Relaxed surfaces of ZnCO3 (R-3c)

Miller indices refer to the conventional cell with roughly a = 4.7 Å, c = 15.1 Å. A slab's termination, or an adsorbate's site, needn't be the most stable one. Unless it was free, the lattice is the bulk crystal's, which may come from another functional.

A (10-14) slab (8 C, 24 O and 8 Zn atoms), relaxed in r2SCAN:
40
Lattice="4.6501 0 0 0 7.3283 0 0 0 23.6767" pbc="T T F"
O 0.734 3.06 6.998
O 3.916 6.724 6.998
O 1.228 0.255 7.616
O 3.422 3.919 7.616
C 4.58 0.238 7.658
C 0.07 3.902 7.658
Zn 2.278 2.109 7.844
Zn 2.372 5.773 7.844
O 3.978 1.121 8.425
O 0.672 4.785 8.425
O 1.661 2.423 9.766
O 2.989 6.087 9.766
Zn 4.621 1.394 10.426
Zn 0.029 5.058 10.426
O 3.605 3.247 10.457
C 2.321 3.254 10.495
O 1.045 6.911 10.457
C 2.329 6.918 10.495
O 2.957 0.419 11.242
O 1.693 4.083 11.242
O 0.632 1.721 12.435
O 4.018 5.385 12.435
C 0.004 2.551 13.181
O 3.37 2.558 13.219
O 1.28 6.222 13.219
C 4.646 6.215 13.181
Zn 2.296 0.746 13.251
Zn 2.354 4.411 13.251
O 0.664 3.382 13.911
O 3.986 7.046 13.911
O 1.653 1.02 15.252
O 2.997 4.684 15.252
Zn 4.603 0.032 15.832
Zn 0.047 3.696 15.832
C 2.255 1.902 16.019
C 2.395 5.566 16.019
O 3.553 1.885 16.061
O 1.097 5.549 16.061
O 1.591 2.744 16.678
O 3.059 6.409 16.678

A (10-17) slab (24 C, 72 O and 24 Zn atoms), relaxed in r2SCAN:
120
Lattice="9.3002 0 0 -2.3251 10.6381 0 0 0 25.3673" pbc="T T F"
O 0.761 0.573 7.047
O 5.451 0.649 7.031
O 8.033 1.408 7.23
O 3.415 1.448 7.482
C 0.059 1.529 7.451
C 4.66 1.536 7.468
Zn 7.039 2.922 7.704
O 5.186 2.69 7.941
O 1.591 7.779 7.913
O 0.466 2.585 8.015
O 6.246 7.775 7.963
Zn 4.591 10.475 8.096
Zn -0.03 10.586 8.107
O 3.566 8.72 8.313
O -1.086 8.74 8.375
C 2.26 8.733 8.383
C 6.915 8.744 8.414
O 7.704 4.42 8.689
O 2.964 4.332 8.91
O 6.314 9.777 8.948
Zn 0.052 7.139 9.026
Zn 4.664 7.126 9.035
O 1.684 9.748 8.958
O 5.711 5.295 9.217
O 1.041 5.349 9.327
C 2.345 5.322 9.349
C 6.985 5.347 9.255
Zn 0.14 3.539 9.75
Zn 4.549 3.505 9.764
O 7.612 6.297 9.84
O 1.66 0.744 9.898
O 6.299 0.763 9.857
O 2.967 6.352 9.864
C 6.95 1.77 10.332
O 8.231 1.768 10.299
C 2.313 1.742 10.372
O 3.595 1.732 10.351
O 6.311 2.789 10.784
O 0.651 7.877 10.822
O 5.314 7.885 10.812
Zn 2.295 10.604 10.791
Zn 6.945 10.63 10.794
O 1.683 2.743 10.872
O -1.286 8.859 11.281
C -0.004 8.868 11.313
O 3.375 8.864 11.274
C 4.657 8.876 11.304
O -0.624 4.333 11.627
O 4.004 4.329 11.685
Zn 2.352 7.057 11.734
Zn 7.001 7.063 11.741
O 0.632 9.858 11.82
O 5.288 9.872 11.809
C 0.011 5.3 12.182
O 1.299 5.297 12.213
C 4.65 5.31 12.194
O 5.939 5.318 12.162
O 5.282 0.822 12.634
Zn 6.975 3.567 12.648
O 0.631 0.832 12.658
Zn 2.326 3.547 12.72
O -0.631 6.282 12.71
O 4.019 6.293 12.733
C -0.011 1.815 13.185
O 3.361 1.796 13.205
C 4.65 1.804 13.174
O 8.001 1.817 13.155
O 6.343 7.894 13.547
Zn 2.299 0.052 13.626
Zn 6.948 0.058 13.633
O 1.687 7.881 13.559
O 0.624 2.782 13.74
O 5.296 2.785 13.683
O -1.039 8.894 14.086
C 2.318 8.876 14.064
O 3.6 8.889 14.093
C 6.979 8.884 14.055
O 7.617 4.371 14.495
O 6.324 9.875 14.546
O 2.989 4.325 14.583
Zn 0.03 7.123 14.574
Zn 4.68 7.149 14.576
O 1.661 9.867 14.556
C 2.351 5.345 15.035
O 5.705 5.382 15.016
C 6.988 5.372 14.996
O 1.069 5.346 15.069
O 1.689 0.817 15.527
O 6.333 0.763 15.504
O 3.001 6.352 15.511
O 7.641 6.371 15.469
Zn -0.14 3.576 15.617
Zn 4.751 3.61 15.603
C 6.955 1.793 16.018
O 8.259 1.766 16.041
C 2.316 1.767 16.113
O 3.59 1.819 16.15
Zn 2.311 10.627 16.332
Zn 6.923 10.613 16.341
O 0.661 7.976 16.42
O 5.292 8.005 16.41
O 6.336 2.783 16.457
O 1.596 2.694 16.678
O -1.239 9.012 16.992
C 0.06 9.008 16.953
C 4.716 9.019 16.984
O 3.409 9.032 17.054
Zn 7.005 7.166 17.261
Zn 2.384 7.277 17.271
O 4.115 4.424 17.426
O -0.466 4.53 17.353
O 0.729 9.978 17.404
O 5.385 9.974 17.454
Zn 2.261 4.193 17.663
C -0.059 5.585 17.916
C 4.64 5.578 17.899
O 5.885 5.666 17.886
O 1.267 5.707 18.137
O -0.761 6.541 18.32
O 3.849 6.465 18.337
